Relaxed structures from a DFT study of an adlayer of CO on Si-terminated PtSi(011) (axes b < a < c)

They can include metastable forms and reference structures, such as a clean host or a free molecule. Learned potentials proposed many of the starting structures, and made any amorphous part.

A slab (C8O8Pt48Si48), relaxed in rev-vdW-DF2 with the first 48 atoms held:
112
Lattice="13.2958 0 0 -5.9615 11.8844 0 0 0 25" pbc="T T F"
Si 6.135 1.099 6
Si 12.101 1.52 6
Si 1.321 4.07 6
Si 7.286 4.491 6
Si -3.494 7.041 6
Si 2.472 7.462 6
Si 4.988 10.012 6
Si -2.342 10.433 6
Pt 3.877 0.831 6.859
Pt 8.06 2.352 6.859
Pt -0.938 3.802 6.859
Pt 3.245 5.323 6.859
Pt 7.544 6.773 6.859
Pt -1.569 8.294 6.859
Pt 2.729 9.744 6.859
Pt 6.912 11.265 6.859
Pt 10.164 0.376 7.21
Pt 1.167 1.826 7.21
Pt 5.35 3.347 7.21
Pt 9.648 4.797 7.21
Pt 0.535 6.318 7.21
Pt 4.834 7.768 7.21
Pt -4.279 9.289 7.21
Pt 0.019 10.739 7.21
Si 7.906 0.108 8.069
Si 10.422 2.658 8.069
Si 3.091 3.079 8.069
Si 5.607 5.629 8.069
Si -1.723 6.051 8.069
Si 0.793 8.601 8.069
Si 6.758 9.022 8.069
Si -4.021 11.572 8.069
Si 4.608 0.151 9.099
Si 7.124 2.701 9.099
Si -0.206 3.122 9.099
Si 2.31 5.672 9.099
Si 8.275 6.093 9.099
Si -2.505 8.643 9.099
Si 3.461 9.065 9.099
Si 5.977 11.615 9.099
Pt 0.567 0.984 9.958
Pt 4.866 2.433 9.958
Pt 9.049 3.955 9.958
Pt 0.051 5.405 9.958
Pt 4.234 6.926 9.958
Pt 8.533 8.376 9.958
Pt -0.58 9.897 9.958
Pt 3.719 11.347 9.958
Pt 6.937 0.452 10.278
Pt 11.163 1.947 10.278
Pt 2.123 3.423 10.277
Pt 6.349 4.918 10.278
Pt -2.692 6.394 10.278
Pt 1.534 7.889 10.278
Pt 5.79 9.365 10.277
Pt -3.28 10.86 10.278
Si 2.88 1.284 11.075
Si 8.912 1.665 11.075
Si -1.935 4.256 11.075
Si 4.098 4.636 11.075
Si 6.547 7.227 11.075
Si -0.717 7.607 11.075
Si 1.732 10.198 11.075
Si 7.765 10.578 11.075
Si -0.415 1.27 12.269
Si 5.562 1.684 12.27
Si 8.066 4.241 12.27
Si 0.748 4.655 12.269
Si 3.252 7.212 12.269
Si 9.229 7.626 12.27
Si -1.562 10.184 12.27
Si 4.415 10.598 12.269
Pt 10.565 1.013 13.076
Pt 1.556 2.47 13.076
Pt 5.75 3.984 13.077
Pt 10.037 5.441 13.076
Pt 0.936 6.955 13.076
Pt 5.223 8.412 13.076
Pt -3.878 9.926 13.076
Pt 0.409 11.383 13.076
Pt 3.63 0.476 13.209
Pt 7.853 1.973 13.209
Pt -1.185 3.447 13.208
Pt 3.038 4.944 13.208
Pt 7.297 6.418 13.209
Pt -1.776 7.915 13.209
Pt 2.483 9.389 13.209
Pt 6.705 10.886 13.208
Si 1.347 0.213 14.014
Si 3.827 2.786 14.015
Si 9.829 3.184 14.015
Si -0.987 5.757 14.014
Si 5.014 6.156 14.014
Si 7.494 8.728 14.015
Si 0.2 9.127 14.015
Si 2.68 11.699 14.014
C 1.01 0.508 15.797
C 4.232 2.624 15.801
C 9.502 3.474 15.801
C -0.577 5.591 15.799
C 4.676 6.452 15.797
C 7.899 8.568 15.801
C -0.128 9.417 15.8
C 3.09 11.534 15.799
O 0.808 0.66 16.926
O 4.451 2.515 16.931
O 9.306 3.621 16.931
O -0.355 5.48 16.928
O 4.472 6.604 16.925
O 8.118 8.461 16.932
O -0.324 9.565 16.93
O 3.312 11.424 16.929

A slab (C8O8Pt48Si48), relaxed in rev-vdW-DF2 with the first 48 atoms held:
112
Lattice="13.2958 0 0 -5.9615 11.8844 0 0 0 25" pbc="T T F"
Si 6.135 1.099 6
Si 12.101 1.52 6
Si 1.321 4.07 6
Si 7.286 4.491 6
Si -3.494 7.041 6
Si 2.472 7.462 6
Si 4.988 10.012 6
Si -2.342 10.433 6
Pt 3.877 0.831 6.859
Pt 8.06 2.352 6.859
Pt -0.938 3.802 6.859
Pt 3.245 5.323 6.859
Pt 7.544 6.773 6.859
Pt -1.569 8.294 6.859
Pt 2.729 9.744 6.859
Pt 6.912 11.265 6.859
Pt 10.164 0.376 7.21
Pt 1.167 1.826 7.21
Pt 5.35 3.347 7.21
Pt 9.648 4.797 7.21
Pt 0.535 6.318 7.21
Pt 4.834 7.768 7.21
Pt -4.279 9.289 7.21
Pt 0.019 10.739 7.21
Si 7.906 0.108 8.069
Si 10.422 2.658 8.069
Si 3.091 3.079 8.069
Si 5.607 5.629 8.069
Si -1.723 6.051 8.069
Si 0.793 8.601 8.069
Si 6.758 9.022 8.069
Si -4.021 11.572 8.069
Si 4.608 0.151 9.099
Si 7.124 2.701 9.099
Si -0.206 3.122 9.099
Si 2.31 5.672 9.099
Si 8.275 6.093 9.099
Si -2.505 8.643 9.099
Si 3.461 9.065 9.099
Si 5.977 11.615 9.099
Pt 0.567 0.984 9.958
Pt 4.866 2.433 9.958
Pt 9.049 3.955 9.958
Pt 0.051 5.405 9.958
Pt 4.234 6.926 9.958
Pt 8.533 8.376 9.958
Pt -0.58 9.897 9.958
Pt 3.719 11.347 9.958
Pt 6.937 0.452 10.277
Pt 11.163 1.947 10.279
Pt 2.122 3.423 10.277
Pt 6.349 4.918 10.279
Pt -2.692 6.394 10.277
Pt 1.534 7.889 10.277
Pt 5.79 9.365 10.277
Pt -3.28 10.86 10.277
Si 2.879 1.285 11.074
Si 8.912 1.665 11.075
Si -1.935 4.256 11.077
Si 4.098 4.635 11.075
Si 6.547 7.227 11.077
Si -0.717 7.607 11.075
Si 1.732 10.198 11.075
Si 7.764 10.579 11.075
Si -0.42 1.272 12.27
Si 5.561 1.684 12.27
Si 8.064 4.243 12.271
Si 0.746 4.655 12.27
Si 3.252 7.212 12.269
Si 9.228 7.626 12.269
Si -1.564 10.184 12.268
Si 4.414 10.598 12.269
Pt 10.562 1.013 13.082
Pt 1.553 2.469 13.076
Pt 5.748 3.983 13.082
Pt 10.036 5.442 13.073
Pt 0.936 6.955 13.074
Pt 5.223 8.414 13.074
Pt -3.88 9.927 13.074
Pt 0.407 11.383 13.077
Pt 3.629 0.476 13.207
Pt 7.85 1.973 13.208
Pt -1.186 3.449 13.213
Pt 3.037 4.942 13.207
Pt 7.296 6.42 13.213
Pt -1.777 7.916 13.207
Pt 2.482 9.389 13.207
Pt 6.704 10.888 13.208
Si 1.346 0.213 14.014
Si 3.824 2.785 14.016
Si 9.826 3.186 14.014
Si -0.988 5.759 14.016
Si 5.012 6.157 14.014
Si 7.493 8.73 14.016
Si 0.199 9.126 14.015
Si 2.677 11.698 14.016
C 1.05 0.479 15.809
C 4.185 2.613 15.81
C 9.475 3.5 15.792
C -0.599 5.634 15.809
C 4.648 6.472 15.788
C 7.88 8.603 15.809
C -0.101 9.381 15.81
C 3.039 11.528 15.81
O 0.875 0.61 16.945
O 4.375 2.499 16.945
O 9.264 3.664 16.917
O -0.392 5.549 16.944
O 4.427 6.639 16.911
O 8.086 8.518 16.944
O -0.28 9.505 16.947
O 3.229 11.415 16.946

A slab (C8O8Pt48Si48), relaxed in rev-vdW-DF2 with the first 48 atoms held:
112
Lattice="13.2958 0 0 -5.9615 11.8844 0 0 0 25" pbc="T T F"
Si 6.135 1.099 6
Si 12.101 1.52 6
Si 1.321 4.07 6
Si 7.286 4.491 6
Si -3.494 7.041 6
Si 2.472 7.462 6
Si 4.988 10.012 6
Si -2.342 10.433 6
Pt 3.877 0.831 6.859
Pt 8.06 2.352 6.859
Pt -0.938 3.802 6.859
Pt 3.245 5.323 6.859
Pt 7.544 6.773 6.859
Pt -1.569 8.294 6.859
Pt 2.729 9.744 6.859
Pt 6.912 11.265 6.859
Pt 10.164 0.376 7.21
Pt 1.167 1.826 7.21
Pt 5.35 3.347 7.21
Pt 9.648 4.797 7.21
Pt 0.535 6.318 7.21
Pt 4.834 7.768 7.21
Pt -4.279 9.289 7.21
Pt 0.019 10.739 7.21
Si 7.906 0.108 8.069
Si 10.422 2.658 8.069
Si 3.091 3.079 8.069
Si 5.607 5.629 8.069
Si -1.723 6.051 8.069
Si 0.793 8.601 8.069
Si 6.758 9.022 8.069
Si -4.021 11.572 8.069
Si 4.608 0.151 9.099
Si 7.124 2.701 9.099
Si -0.206 3.122 9.099
Si 2.31 5.672 9.099
Si 8.275 6.093 9.099
Si -2.505 8.643 9.099
Si 3.461 9.065 9.099
Si 5.977 11.615 9.099
Pt 0.567 0.984 9.958
Pt 4.866 2.433 9.958
Pt 9.049 3.955 9.958
Pt 0.051 5.405 9.958
Pt 4.234 6.926 9.958
Pt 8.533 8.376 9.958
Pt -0.58 9.897 9.958
Pt 3.719 11.347 9.958
Pt 6.937 0.452 10.277
Pt 11.163 1.947 10.278
Pt 2.123 3.423 10.278
Pt 6.349 4.918 10.277
Pt -2.692 6.394 10.277
Pt 1.534 7.889 10.278
Pt 5.79 9.365 10.278
Pt -3.28 10.86 10.277
Si 2.88 1.284 11.075
Si 8.912 1.664 11.075
Si -1.935 4.256 11.075
Si 4.098 4.636 11.075
Si 6.547 7.227 11.075
Si -0.717 7.606 11.075
Si 1.733 10.198 11.075
Si 7.765 10.578 11.075
Si -0.415 1.27 12.27
Si 5.562 1.684 12.269
Si 8.067 4.241 12.269
Si 0.748 4.655 12.27
Si 3.252 7.212 12.27
Si 9.229 7.626 12.269
Si -1.562 10.183 12.269
Si 4.415 10.597 12.27
Pt 10.565 1.012 13.076
Pt 1.556 2.47 13.076
Pt 5.751 3.984 13.076
Pt 10.038 5.441 13.076
Pt 0.936 6.955 13.077
Pt 5.223 8.412 13.077
Pt -3.878 9.926 13.076
Pt 0.409 11.384 13.075
Pt 3.63 0.476 13.208
Pt 7.853 1.973 13.209
Pt -1.185 3.447 13.208
Pt 3.039 4.944 13.209
Pt 7.297 6.418 13.208
Pt -1.776 7.915 13.209
Pt 2.483 9.389 13.209
Pt 6.706 10.886 13.209
Si 1.348 0.213 14.015
Si 3.827 2.785 14.014
Si 9.829 3.185 14.014
Si -0.988 5.756 14.015
Si 5.015 6.155 14.015
Si 7.494 8.727 14.014
Si 0.2 9.127 14.014
Si 2.68 11.699 14.015
C 1.025 0.502 15.801
C 4.239 2.618 15.799
C 9.496 3.483 15.798
C -0.588 5.589 15.801
C 4.691 6.441 15.802
C 7.908 8.56 15.798
C -0.137 9.429 15.796
C 3.082 11.536 15.801
O 0.832 0.648 16.932
O 4.463 2.506 16.928
O 9.296 3.637 16.927
O -0.372 5.477 16.932
O 4.498 6.586 16.933
O 8.134 8.448 16.927
O -0.341 9.586 16.924
O 3.3 11.427 16.932

A slab (C8O8Pt48Si48), relaxed in rev-vdW-DF2 with the first 48 atoms held:
112
Lattice="13.2958 0 0 -5.9615 11.8844 0 0 0 25" pbc="T T F"
Si 6.135 1.099 6
Si 12.101 1.52 6
Si 1.321 4.07 6
Si 7.286 4.491 6
Si -3.494 7.041 6
Si 2.472 7.462 6
Si 4.988 10.012 6
Si -2.342 10.433 6
Pt 3.877 0.831 6.859
Pt 8.06 2.352 6.859
Pt -0.938 3.802 6.859
Pt 3.245 5.323 6.859
Pt 7.544 6.773 6.859
Pt -1.569 8.294 6.859
Pt 2.729 9.744 6.859
Pt 6.912 11.265 6.859
Pt 10.164 0.376 7.21
Pt 1.167 1.826 7.21
Pt 5.35 3.347 7.21
Pt 9.648 4.797 7.21
Pt 0.535 6.318 7.21
Pt 4.834 7.768 7.21
Pt -4.279 9.289 7.21
Pt 0.019 10.739 7.21
Si 7.906 0.108 8.069
Si 10.422 2.658 8.069
Si 3.091 3.079 8.069
Si 5.607 5.629 8.069
Si -1.723 6.051 8.069
Si 0.793 8.601 8.069
Si 6.758 9.022 8.069
Si -4.021 11.572 8.069
Si 4.608 0.151 9.099
Si 7.124 2.701 9.099
Si -0.206 3.122 9.099
Si 2.31 5.672 9.099
Si 8.275 6.093 9.099
Si -2.505 8.643 9.099
Si 3.461 9.065 9.099
Si 5.977 11.615 9.099
Pt 0.567 0.984 9.958
Pt 4.866 2.433 9.958
Pt 9.049 3.955 9.958
Pt 0.051 5.405 9.958
Pt 4.234 6.926 9.958
Pt 8.533 8.376 9.958
Pt -0.58 9.897 9.958
Pt 3.719 11.347 9.958
Pt 6.937 0.452 10.277
Pt 11.163 1.947 10.277
Pt 2.123 3.423 10.277
Pt 6.349 4.918 10.277
Pt -2.692 6.394 10.278
Pt 1.534 7.889 10.278
Pt 5.79 9.365 10.278
Pt -3.28 10.86 10.278
Si 2.88 1.284 11.075
Si 8.912 1.664 11.075
Si -1.935 4.255 11.075
Si 4.098 4.636 11.075
Si 6.547 7.227 11.075
Si -0.717 7.607 11.075
Si 1.733 10.198 11.076
Si 7.765 10.578 11.076
Si -0.415 1.27 12.269
Si 5.562 1.684 12.269
Si 8.066 4.241 12.269
Si 0.748 4.655 12.269
Si 3.251 7.213 12.27
Si 9.229 7.626 12.27
Si -1.562 10.183 12.27
Si 4.415 10.597 12.27
Pt 10.565 1.012 13.075
Pt 1.557 2.47 13.075
Pt 5.75 3.984 13.076
Pt 10.037 5.441 13.077
Pt 0.936 6.955 13.078
Pt 5.223 8.412 13.077
Pt -3.878 9.926 13.076
Pt 0.409 11.384 13.075
Pt 3.63 0.476 13.209
Pt 7.853 1.973 13.209
Pt -1.185 3.446 13.207
Pt 3.038 4.944 13.208
Pt 7.297 6.417 13.208
Pt -1.776 7.914 13.209
Pt 2.483 9.389 13.21
Pt 6.706 10.886 13.21
Si 1.348 0.213 14.015
Si 3.827 2.785 14.015
Si 9.829 3.184 14.015
Si -0.988 5.756 14.014
Si 5.014 6.155 14.015
Si 7.494 8.727 14.014
Si 0.2 9.127 14.015
Si 2.68 11.699 14.015
C 1.02 0.513 15.799
C 4.227 2.626 15.802
C 9.511 3.469 15.803
C -0.58 5.577 15.798
C 4.691 6.438 15.802
C 7.907 8.553 15.798
C -0.141 9.431 15.795
C 3.09 11.541 15.8
O 0.822 0.668 16.928
O 4.442 2.519 16.933
O 9.322 3.612 16.935
O -0.358 5.458 16.927
O 4.498 6.58 16.934
O 8.132 8.437 16.926
O -0.347 9.589 16.922
O 3.313 11.435 16.93

A slab (C12O12Pt48Si48), relaxed in rev-vdW-DF2 with the first 48 atoms held:
120
Lattice="13.2958 0 0 -5.9615 11.8844 0 0 0 25" pbc="T T F"
Si 6.135 1.099 6
Si 12.101 1.52 6
Si 1.321 4.07 6
Si 7.286 4.491 6
Si -3.494 7.041 6
Si 2.472 7.462 6
Si 4.988 10.012 6
Si -2.342 10.433 6
Pt 3.877 0.831 6.859
Pt 8.06 2.352 6.859
Pt -0.938 3.802 6.859
Pt 3.245 5.323 6.859
Pt 7.544 6.773 6.859
Pt -1.569 8.294 6.859
Pt 2.729 9.744 6.859
Pt 6.912 11.265 6.859
Pt 10.164 0.376 7.21
Pt 1.167 1.826 7.21
Pt 5.35 3.347 7.21
Pt 9.648 4.797 7.21
Pt 0.535 6.318 7.21
Pt 4.834 7.768 7.21
Pt -4.279 9.289 7.21
Pt 0.019 10.739 7.21
Si 7.906 0.108 8.069
Si 10.422 2.658 8.069
Si 3.091 3.079 8.069
Si 5.607 5.629 8.069
Si -1.723 6.051 8.069
Si 0.793 8.601 8.069
Si 6.758 9.022 8.069
Si -4.021 11.572 8.069
Si 4.608 0.151 9.099
Si 7.124 2.701 9.099
Si -0.206 3.122 9.099
Si 2.31 5.672 9.099
Si 8.275 6.093 9.099
Si -2.505 8.643 9.099
Si 3.461 9.065 9.099
Si 5.977 11.615 9.099
Pt 0.567 0.984 9.958
Pt 4.866 2.433 9.958
Pt 9.049 3.955 9.958
Pt 0.051 5.405 9.958
Pt 4.234 6.926 9.958
Pt 8.533 8.376 9.958
Pt -0.58 9.897 9.958
Pt 3.719 11.347 9.958
Pt 6.912 0.493 10.219
Pt 11.133 1.977 10.31
Pt 2.161 3.396 10.279
Pt 6.367 4.926 10.274
Pt -2.686 6.436 10.308
Pt 1.498 7.926 10.296
Pt 5.826 9.336 10.252
Pt -3.266 10.863 10.288
Si 1.74 10.247 11.015
Si 7.756 10.59 11.046
Si -1.946 4.274 11.069
Si 4.109 4.645 11.064
Si 2.918 1.249 11.212
Si 8.893 1.629 11.189
Si 6.619 7.198 11.215
Si -0.766 7.658 11.266
Si -0.553 1.26 12.172
Si 5.605 1.684 12.226
Si 0.737 4.632 12.197
Si 3.224 7.157 12.186
Si 8.065 4.172 12.275
Si 9.313 7.56 12.265
Si -1.613 10.168 12.261
Si 4.266 10.737 12.375
Pt 0.396 11.381 12.861
Pt 1.542 2.405 13.048
Pt 5.734 3.993 12.977
Pt 10.058 5.354 13.02
Pt 0.829 6.921 13.04
Pt 5.221 8.388 12.997
Pt 2.431 9.246 13.027
Pt -3.931 9.908 12.984
Pt -1.139 3.378 13.145
Pt 6.553 10.943 13.093
Pt 2.949 4.954 13.163
Pt 7.998 1.893 13.471
Pt 3.655 0.506 13.565
Pt 7.38 6.424 13.582
Pt -1.735 8.03 13.691
Si 1.198 0.195 13.95
Si -0.966 5.672 14.008
Si 4.929 6.174 13.959
Si 7.422 8.862 14.034
Si 3.809 2.918 14.063
Si 10.067 2.929 14.102
Si 0.381 9.253 14.261
Pt 10.354 0.407 14.394
Si 2.291 11.208 14.446
C 7.222 2.175 15.266
C 7.848 5.981 15.411
C -1.823 11.858 15.369
C -2.46 8.252 15.464
C 1.023 0.265 15.787
C 10.069 3.553 15.844
C -0.48 5.377 15.763
C 4.578 6.353 15.759
C 1.167 10.242 15.797
C 3.886 3.212 15.873
C 7.355 9.142 15.85
C 10.909 0.365 16.22
O 6.875 2.303 16.355
O 8.03 5.801 16.532
O -2.914 8.339 16.517
O -1.62 11.575 16.463
O -0.182 5.108 16.847
O 0.884 0.307 16.933
O 4.299 6.438 16.879
O 3.897 3.359 17.022
O 10.173 3.827 16.963
O 7.279 9.294 16.995
O 1.077 10.247 16.989
O 11.17 0.205 17.33

A slab (C12O12Pt48Si48), relaxed in rev-vdW-DF2 with the first 48 atoms held:
120
Lattice="13.2958 0 0 -5.9615 11.8844 0 0 0 25" pbc="T T F"
Si 6.135 1.099 6
Si 12.101 1.52 6
Si 1.321 4.07 6
Si 7.286 4.491 6
Si -3.494 7.041 6
Si 2.472 7.462 6
Si 4.988 10.012 6
Si -2.342 10.433 6
Pt 3.877 0.831 6.859
Pt 8.06 2.352 6.859
Pt -0.938 3.802 6.859
Pt 3.245 5.323 6.859
Pt 7.544 6.773 6.859
Pt -1.569 8.294 6.859
Pt 2.729 9.744 6.859
Pt 6.912 11.265 6.859
Pt 10.164 0.376 7.21
Pt 1.167 1.826 7.21
Pt 5.35 3.347 7.21
Pt 9.648 4.797 7.21
Pt 0.535 6.318 7.21
Pt 4.834 7.768 7.21
Pt -4.279 9.289 7.21
Pt 0.019 10.739 7.21
Si 7.906 0.108 8.069
Si 10.422 2.658 8.069
Si 3.091 3.079 8.069
Si 5.607 5.629 8.069
Si -1.723 6.051 8.069
Si 0.793 8.601 8.069
Si 6.758 9.022 8.069
Si -4.021 11.572 8.069
Si 4.608 0.151 9.099
Si 7.124 2.701 9.099
Si -0.206 3.122 9.099
Si 2.31 5.672 9.099
Si 8.275 6.093 9.099
Si -2.505 8.643 9.099
Si 3.461 9.065 9.099
Si 5.977 11.615 9.099
Pt 0.567 0.984 9.958
Pt 4.866 2.433 9.958
Pt 9.049 3.955 9.958
Pt 0.051 5.405 9.958
Pt 4.234 6.926 9.958
Pt 8.533 8.376 9.958
Pt -0.58 9.897 9.958
Pt 3.719 11.347 9.958
Pt 6.968 0.504 10.275
Pt 11.151 1.951 10.27
Pt 2.153 3.476 10.275
Pt 6.336 4.923 10.27
Pt -2.661 6.447 10.275
Pt 1.522 7.894 10.27
Pt 5.82 9.418 10.275
Pt -3.292 10.865 10.27
Si 2.885 1.296 11.036
Si -1.929 4.267 11.036
Si 6.552 7.238 11.036
Si 1.738 10.209 11.036
Si 8.922 1.653 11.263
Si 4.107 4.624 11.263
Si -0.707 7.595 11.263
Si 7.775 10.566 11.263
Si 5.625 1.61 12.23
Si 0.811 4.581 12.23
Si 9.292 7.552 12.23
Si 4.478 10.523 12.23
Si -0.368 1.136 12.271
Si 8.113 4.107 12.271
Si 3.299 7.079 12.272
Si -1.515 10.05 12.272
Pt 1.648 2.433 12.95
Pt 10.129 5.404 12.95
Pt 5.315 8.375 12.95
Pt 0.501 11.346 12.95
Pt 10.558 0.878 13.045
Pt 5.744 3.849 13.045
Pt 0.929 6.82 13.045
Pt -3.885 9.791 13.045
Pt 3.682 0.319 13.053
Pt -1.133 3.29 13.052
Pt 7.349 6.261 13.052
Pt 2.535 9.232 13.052
Pt 7.991 1.998 13.642
Pt 3.176 4.969 13.642
Pt -1.638 7.94 13.642
Pt 6.843 10.911 13.642
Si 3.829 2.557 14.076
Si -0.985 5.528 14.076
Si 7.496 8.499 14.076
Si 2.682 11.47 14.076
Si 1.577 0.272 14.18
Si 10.059 3.243 14.18
Si 5.245 6.215 14.18
Si 0.43 9.186 14.18
C 7.279 2.217 15.448
C 2.465 5.188 15.448
C -2.35 8.159 15.448
C 6.131 11.13 15.448
C 1.966 1.051 15.911
C 3.288 2.019 15.887
C 10.447 4.023 15.911
C -1.526 4.99 15.887
C 5.633 6.993 15.911
C 6.956 7.961 15.886
C 0.819 9.965 15.911
C 2.141 10.932 15.887
O 6.847 2.328 16.499
O 2.033 5.3 16.499
O -2.782 8.27 16.499
O 5.7 11.241 16.499
O 1.349 0.929 16.935
O 3.767 2.393 16.921
O 9.83 3.901 16.934
O -1.048 5.363 16.921
O 5.016 6.87 16.935
O 7.434 8.335 16.921
O 0.201 9.842 16.934
O 2.619 11.306 16.921

A slab (C12O12Pt48Si48), relaxed in rev-vdW-DF2 with the first 48 atoms held:
120
Lattice="13.2958 0 0 -5.9615 11.8844 0 0 0 25" pbc="T T F"
Si 6.135 1.099 6
Si 12.101 1.52 6
Si 1.321 4.07 6
Si 7.286 4.491 6
Si -3.494 7.041 6
Si 2.472 7.462 6
Si 4.988 10.012 6
Si -2.342 10.433 6
Pt 3.877 0.831 6.859
Pt 8.06 2.352 6.859
Pt -0.938 3.802 6.859
Pt 3.245 5.323 6.859
Pt 7.544 6.773 6.859
Pt -1.569 8.294 6.859
Pt 2.729 9.744 6.859
Pt 6.912 11.265 6.859
Pt 10.164 0.376 7.21
Pt 1.167 1.826 7.21
Pt 5.35 3.347 7.21
Pt 9.648 4.797 7.21
Pt 0.535 6.318 7.21
Pt 4.834 7.768 7.21
Pt -4.279 9.289 7.21
Pt 0.019 10.739 7.21
Si 7.906 0.108 8.069
Si 10.422 2.658 8.069
Si 3.091 3.079 8.069
Si 5.607 5.629 8.069
Si -1.723 6.051 8.069
Si 0.793 8.601 8.069
Si 6.758 9.022 8.069
Si -4.021 11.572 8.069
Si 4.608 0.151 9.099
Si 7.124 2.701 9.099
Si -0.206 3.122 9.099
Si 2.31 5.672 9.099
Si 8.275 6.093 9.099
Si -2.505 8.643 9.099
Si 3.461 9.065 9.099
Si 5.977 11.615 9.099
Pt 0.567 0.984 9.958
Pt 4.866 2.433 9.958
Pt 9.049 3.955 9.958
Pt 0.051 5.405 9.958
Pt 4.234 6.926 9.958
Pt 8.533 8.376 9.958
Pt -0.58 9.897 9.958
Pt 3.719 11.347 9.958
Pt 6.944 0.485 10.294
Pt 11.123 1.974 10.286
Pt 2.165 3.399 10.286
Pt 6.375 4.938 10.294
Pt -2.685 6.427 10.294
Pt 1.494 7.916 10.286
Pt 5.833 9.341 10.286
Pt -3.253 10.881 10.294
Si -1.928 4.278 11.062
Si 4.114 4.652 11.062
Si 1.739 10.22 11.062
Si 7.781 10.594 11.062
Si 2.948 1.261 11.239
Si 8.86 1.715 11.239
Si 6.615 7.203 11.239
Si -0.768 7.657 11.239
Si -0.43 1.258 12.207
Si 5.608 1.668 12.244
Si 8.032 4.275 12.244
Si 0.745 4.636 12.207
Si 3.237 7.201 12.207
Si 9.275 7.61 12.244
Si -1.597 10.217 12.244
Si 4.412 10.579 12.207
Pt 5.736 3.99 12.991
Pt 10.05 5.431 12.992
Pt -3.893 9.932 12.992
Pt 0.421 11.373 12.992
Pt 10.501 1.022 13.054
Pt 1.593 2.416 13.055
Pt 0.872 6.964 13.055
Pt 5.26 8.359 13.055
Pt -1.129 3.388 13.151
Pt 2.961 4.966 13.151
Pt 2.538 9.33 13.151
Pt 6.628 10.908 13.151
Pt 3.696 0.526 13.637
Pt 7.868 2.054 13.637
Pt 7.363 6.468 13.636
Pt -1.761 7.996 13.637
Si 1.253 0.206 14.008
Si -0.951 5.669 14.008
Si 4.92 6.149 14.008
Si 2.717 11.612 14.007
Si 3.821 2.955 14.118
Si 9.984 3.255 14.118
Si 7.488 8.897 14.117
Si 0.354 9.197 14.117
C 4.234 0.011 15.421
C 7.168 2.304 15.421
C 7.901 5.953 15.42
C -2.462 8.246 15.421
C 0.856 0.337 15.799
C -0.656 5.372 15.799
C 4.525 6.278 15.8
C 3.02 11.316 15.797
C 3.834 3.314 15.918
C 10.3 3.426 15.918
C 7.499 9.254 15.918
C 0.668 9.369 15.917
O 6.81 2.416 16.509
O 8.163 5.684 16.508
O -2.82 8.358 16.509
O -1.468 11.626 16.509
O 0.544 0.448 16.909
O -0.416 5.142 16.909
O 4.214 6.39 16.91
O 3.262 11.085 16.906
O 3.769 3.414 17.072
O 10.419 3.411 17.072
O 0.788 9.359 17.071
O 7.434 9.355 17.072
